Relaxed structures: F-43m AlP(110) on I-42d CuInS2(110)

6 cells of AlP(110) on 3 of CuInS2(110), with [1-12] along [1-11]; the film is strained by +1.6% and +0.6% in the plane and −0.4% along its normal. The learned potential PET-MAD placed the film on the substrate, for up to three pairs of terminations. DFT then relaxed up to 6 Å on each side of the interface, with the rest of the substrate held and the rest of the film rigid, and the same atoms of each slab alone.

The interface (60 Al, 36 Cu, 36 In, 60 P and 72 S atoms), relaxed in r2SCAN+rVV10:
264
Lattice="6.7768 0 0 -0.1764 19.1043 0 0 0 56" pbc="T T F"
S 1.046 3.769 7.501
S 5.505 10.137 7.501
S 3.187 16.505 7.501
S 5.702 0.843 7.625
S 3.384 7.211 7.625
S 1.066 13.579 7.625
In 1.35 5.997 8.233
In 5.809 12.365 8.233
In 3.491 18.733 8.233
Cu 5.923 2.984 8.301
Cu 3.605 9.352 8.301
Cu 1.288 15.72 8.301
Cu 2.058 3.312 9.483
Cu 6.517 9.68 9.483
Cu 4.199 16.048 9.483
S 4.342 3.916 9.57
S 2.024 10.284 9.57
S 6.483 16.652 9.57
In 0.067 0.03 9.65
In 4.526 6.399 9.65
In 2.209 12.767 9.65
S 2.329 0.976 9.79
S 0.012 7.344 9.79
S 4.471 13.712 9.79
S 1.138 4.064 11.476
S 5.597 10.432 11.476
S 3.279 16.8 11.476
Cu 3.407 -0.001 11.585
In 5.593 3.179 11.585
Cu 1.089 6.367 11.585
In 3.276 9.547 11.585
Cu 5.548 12.735 11.585
In 0.958 15.915 11.585
S 5.591 0.704 11.71
S 3.273 7.072 11.71
S 0.955 13.44 11.71
S 2.187 0.704 13.422
S 6.646 7.072 13.422
S 4.328 13.44 13.422
Cu 0 0 13.535
In 2.229 3.184 13.535
Cu 4.459 6.368 13.535
In -0.088 9.552 13.535
Cu 2.141 12.736 13.535
In 4.371 15.92 13.535
S 4.546 4.072 13.647
S 2.228 10.441 13.647
S -0.09 16.809 13.647
S 5.705 0.888 15.365
S 3.387 7.256 15.365
S 1.069 13.625 15.365
In 3.388 0 15.478
Cu 5.618 3.184 15.478
In 1.071 6.368 15.478
Cu 3.3 9.552 15.478
In 5.53 12.736 15.478
Cu 0.983 15.92 15.478
S 1.028 3.888 15.591
S 5.487 10.256 15.591
S 3.169 16.624 15.591
S 4.416 3.888 17.309
S 2.099 10.256 17.309
S 6.558 16.624 17.309
In 0 0 17.422
Cu 2.229 3.184 17.422
In 4.459 6.368 17.422
Cu -0.088 9.552 17.422
In 2.141 12.736 17.422
Cu 4.371 15.92 17.422
S 2.316 0.888 17.534
S -0.001 7.256 17.534
S 4.458 13.625 17.534
S 1.157 4.072 19.252
S 5.617 10.441 19.252
S 3.299 16.809 19.252
Cu 3.388 0 19.365
In 5.618 3.184 19.365
Cu 1.071 6.368 19.365
In 3.3 9.552 19.365
Cu 5.53 12.736 19.365
In 0.983 15.92 19.365
S 5.575 0.704 19.478
S 3.257 7.072 19.478
S 0.94 13.44 19.478
S 2.187 0.704 21.196
S 6.646 7.072 21.196
S 4.328 13.44 21.196
Cu 0 0 21.309
In 2.229 3.184 21.309
Cu 4.459 6.368 21.309
In -0.088 9.552 21.309
Cu 2.141 12.736 21.309
In 4.371 15.92 21.309
S 4.546 4.072 21.421
S 2.228 10.441 21.421
S -0.09 16.809 21.421
S 5.705 0.888 23.139
S 3.387 7.256 23.139
S 1.069 13.625 23.139
In 3.388 0 23.252
Cu 5.618 3.184 23.252
In 1.071 6.368 23.252
Cu 3.3 9.552 23.252
In 5.53 12.736 23.252
Cu 0.983 15.92 23.252
S 1.028 3.888 23.365
S 5.487 10.256 23.365
S 3.169 16.624 23.365
S 2.001 10.267 25.03
Cu 2.336 3.153 25.099
S 4.523 3.864 25.138
S 6.541 16.578 25.114
In 4.468 6.348 25.174
Cu 6.599 9.537 25.238
In 2.226 12.748 25.161
Cu 4.358 15.879 25.183
In 6.541 19.056 25.21
S 2.247 0.875 25.29
S -0.001 7.251 25.35
S 4.561 13.6 25.357
S 3.242 16.816 26.938
S 1.374 4.146 26.951
S 5.399 10.426 26.979
In 5.926 3.071 27.062
In 3.086 9.517 27.117
Cu 5.768 12.704 27.125
S 5.36 0.667 27.182
Cu 1.025 6.38 27.207
S 3.232 7.057 27.187
In 0.959 15.915 27.191
S 1.206 13.451 27.308
Cu 2.95 19.077 27.251
S 1.747 0.86 28.892
In 2.556 3.314 28.946
S 1.633 10.471 28.932
Cu 4.328 6.306 28.97
S 4.997 4.095 29.147
S -0.018 7.169 29.122
Cu 2.685 13.261 29.062
S 5.002 13.463 29.139
In 6.047 9.586 29.215
In 3.88 15.845 29.173
S -0.148 17.011 29.239
Cu 6.137 0.16 29.28
P 4.614 0.354 31.001
Al 6.32 13.751 31.034
Al 2.324 1.044 31.095
Al 6.365 4.254 31.133
Al 4.085 7.305 31.059
Al 2.298 10.812 31.082
P 1.826 13.125 31.119
P 6.444 6.619 31.2
P 4.434 9.743 31.167
P 6.434 16.148 31.215
P 1.808 3.408 31.296
Al 4.249 17.155 31.404
P 1.02 9.86 32.912
P 1.06 0.272 32.969
Al 5.562 1.061 33.001
Al 0.984 7.481 32.996
Al 5.531 10.636 33.034
P 5.277 13.011 33.016
Al 3.019 13.812 33.024
P 5.334 3.444 33.06
Al 3.11 4.305 33.076
P 3.167 6.65 33.127
Al 0.904 17.031 33.057
P 3.087 16.188 33.163
P 4.406 0.293 34.942
Al 2.142 1.066 34.938
Al 6.567 4.286 34.935
P 6.577 6.67 34.914
P 4.326 9.848 34.936
Al 2.059 10.625 34.928
Al 6.482 13.808 34.921
P 6.482 16.194 34.933
P 2.025 3.445 34.981
Al 4.34 7.472 34.977
P 1.952 13.005 34.971
Al 4.257 17.028 35.008
P 0.983 0.281 36.87
Al 5.508 1.082 36.871
P 5.471 3.465 36.87
Al 3.219 4.266 36.871
P 3.183 6.649 36.87
Al 0.931 7.45 36.871
P 0.895 9.833 36.87
Al 5.419 10.634 36.871
P 5.383 13.017 36.87
Al 3.131 13.818 36.871
P 3.095 16.201 36.87
Al 0.843 17.002 36.871
P 4.371 0.281 38.794
Al 2.119 1.082 38.795
P 2.083 3.465 38.794
Al 6.608 4.266 38.795
P 6.572 6.649 38.794
Al 4.319 7.45 38.795
P 4.283 9.833 38.794
Al 2.031 10.634 38.795
P 1.995 13.017 38.794
Al 6.519 13.818 38.795
P 6.483 16.201 38.794
Al 4.231 17.002 38.795
P 0.983 0.281 40.718
Al 5.508 1.082 40.719
P 5.471 3.465 40.718
Al 3.219 4.266 40.719
P 3.183 6.649 40.718
Al 0.931 7.45 40.719
P 0.895 9.833 40.718
Al 5.419 10.634 40.719
P 5.383 13.017 40.718
Al 3.131 13.818 40.719
P 3.095 16.201 40.718
Al 0.843 17.002 40.719
P 4.371 0.281 42.642
Al 2.119 1.082 42.643
P 2.083 3.465 42.642
Al 6.608 4.266 42.643
P 6.572 6.649 42.642
Al 4.319 7.45 42.643
P 4.283 9.833 42.642
Al 2.031 10.634 42.643
P 1.995 13.017 42.642
Al 6.519 13.818 42.643
P 6.483 16.201 42.642
Al 4.231 17.002 42.643
Al 5.518 1.09 44.544
Al 3.23 4.274 44.544
Al 0.942 7.458 44.544
Al 5.43 10.642 44.544
Al 3.142 13.826 44.544
Al 0.853 17.01 44.544
P 1.003 0.297 44.578
P 5.492 3.481 44.578
P 3.203 6.665 44.578
P 0.915 9.849 44.578
P 5.404 13.033 44.578
P 3.115 16.217 44.578
P 4.372 0.286 46.48
P 2.084 3.471 46.48
P 6.572 6.655 46.48
P 4.284 9.839 46.48
P 1.995 13.023 46.48
P 6.484 16.207 46.48
Al 2.118 1.087 46.561
Al 6.606 4.271 46.561
Al 4.318 7.455 46.561
Al 2.03 10.64 46.561
Al 6.518 13.824 46.561
Al 4.23 17.008 46.561
Al 5.841 1.317 47.973
Al 3.553 4.501 47.973
Al 1.264 7.685 47.973
Al 5.753 10.869 47.973
Al 3.464 14.053 47.973
Al 1.176 17.237 47.973
P 1.095 0.363 48.564
P 5.583 3.547 48.564
P 3.295 6.731 48.564
P 1.007 9.915 48.564
P 5.495 13.099 48.564
P 3.207 16.283 48.564

The strained slab of F-43m AlP(110) alone (60 Al and 60 P atoms), relaxed in r2SCAN+rVV10:
120
Lattice="6.7768 0 0 -0.1764 19.1043 0 0 0 30.72" pbc="T T F"
P 4.467 0.341 6.555
P 2.18 3.524 6.556
P 6.668 6.708 6.557
P 4.38 9.893 6.555
P 2.091 13.076 6.556
P 6.579 16.261 6.556
Al 2.435 1.296 7.147
Al 0.148 4.481 7.148
Al 4.636 7.666 7.148
Al 2.348 10.849 7.147
Al 0.059 14.033 7.148
Al 4.547 17.218 7.148
P 0.97 0.262 8.64
Al 5.498 1.065 8.555
P 5.459 3.446 8.639
Al 3.21 4.25 8.555
P 3.171 6.631 8.64
Al 0.923 7.433 8.555
P 0.881 9.814 8.638
Al 5.409 10.616 8.556
P 5.37 12.997 8.639
Al 3.122 13.801 8.555
P 3.082 16.182 8.64
Al 0.833 16.985 8.556
P 4.378 0.28 10.536
P 2.09 3.463 10.535
P 6.578 6.646 10.535
P 4.288 9.831 10.537
P 2.001 13.014 10.535
P 6.489 16.197 10.535
Al 2.118 1.075 10.572
Al 6.607 4.258 10.572
Al 4.318 7.442 10.573
Al 2.028 10.626 10.572
Al 6.518 13.808 10.572
Al 4.23 16.995 10.573
P 0.967 0.268 12.471
Al 5.491 1.069 12.471
P 5.455 3.452 12.471
Al 3.203 4.253 12.471
P 3.167 6.636 12.471
Al 0.915 7.437 12.471
P 0.878 9.82 12.471
Al 5.403 10.621 12.471
P 5.367 13.005 12.471
Al 3.115 13.805 12.471
P 3.079 16.189 12.471
Al 0.826 16.989 12.471
P 4.355 0.268 14.395
Al 2.103 1.069 14.395
P 2.067 3.452 14.395
Al 6.591 4.253 14.395
P 6.555 6.636 14.395
Al 4.303 7.437 14.395
P 4.267 9.82 14.395
Al 2.015 10.621 14.395
P 1.979 13.005 14.395
Al 6.503 13.805 14.395
P 6.467 16.189 14.395
Al 4.215 16.989 14.395
P 0.967 0.268 16.319
Al 5.491 1.069 16.319
P 5.455 3.452 16.319
Al 3.203 4.253 16.319
P 3.167 6.636 16.319
Al 0.915 7.437 16.319
P 0.878 9.82 16.319
Al 5.403 10.621 16.319
P 5.367 13.005 16.319
Al 3.115 13.805 16.319
P 3.079 16.189 16.319
Al 0.826 16.989 16.319
P 4.355 0.268 18.243
Al 2.103 1.069 18.243
P 2.067 3.452 18.243
Al 6.591 4.253 18.243
P 6.555 6.636 18.243
Al 4.303 7.437 18.243
P 4.267 9.82 18.243
Al 2.015 10.621 18.243
P 1.979 13.005 18.243
Al 6.503 13.805 18.243
P 6.467 16.189 18.243
Al 4.215 16.989 18.243
Al 5.502 1.077 20.144
Al 3.213 4.261 20.144
Al 0.925 7.445 20.144
Al 5.414 10.629 20.144
Al 3.125 13.813 20.144
Al 0.837 16.997 20.144
P 0.987 0.284 20.179
P 5.475 3.468 20.179
P 3.187 6.652 20.179
P 0.899 9.836 20.179
P 5.387 13.02 20.179
P 3.099 16.204 20.179
P 4.356 0.274 22.081
P 2.067 3.458 22.081
P 6.556 6.642 22.081
P 4.267 9.826 22.081
P 1.979 13.01 22.081
P 6.467 16.194 22.081
Al 2.102 1.075 22.162
Al 6.59 4.259 22.162
Al 4.302 7.443 22.162
Al 2.013 10.627 22.162
Al 6.502 13.811 22.162
Al 4.214 16.995 22.162
Al 5.824 1.304 23.574
Al 3.536 4.488 23.574
Al 1.248 7.673 23.574
Al 5.736 10.857 23.574
Al 3.448 14.041 23.574
Al 1.16 17.225 23.574
P 1.079 0.35 24.165
P 5.567 3.534 24.165
P 3.279 6.718 24.165
P 0.99 9.902 24.165
P 5.479 13.086 24.165
P 3.191 16.27 24.165
